Relaxed crystal structures

AgScS2 (R3m), relaxed in HSE06+D3:
{"group": "R3m", "cell": {"a": 3.677, "c": 20.475}, "sites": [["Ag", "3a", 0, 0, 0], ["Sc", "3a", 0, 0, 0.1506], ["S", "3a", 0, 0, 0.4107], ["S", "3a", 0, 0, 0.883]]}

PbSnTeSe (R3m), relaxed in HSE06+D3:
{"group": "R3m", "cell": {"a": 4.346, "c": 21.321}, "sites": [["Pb", "3a", 0, 0, 0], ["Sn", "3a", 0, 0, 0.4895], ["Te", "3a", 0, 0, 0.2451], ["Se", "3a", 0, 0, 0.7518]]}

YAgS2 (R3m), relaxed in HSE06+D3:
{"group": "R3m", "cell": {"a": 3.899, "c": 20.683}, "sites": [["Ag", "3a", 0, 0, 0], ["Y", "3a", 0, 0, 0.149], ["S", "3a", 0, 0, 0.4037], ["S", "3a", 0, 0, 0.8833]]}

NaOCN (R3m), relaxed in HSE06+D3:
{"group": "R3m", "cell": {"a": 3.548, "c": 15.024}, "sites": [["Na", "3a", 0, 0, 0], ["C", "3a", 0, 0, 0.4966], ["O", "3a", 0, 0, 0.5773], ["N", "3a", 0, 0, 0.4183]]}
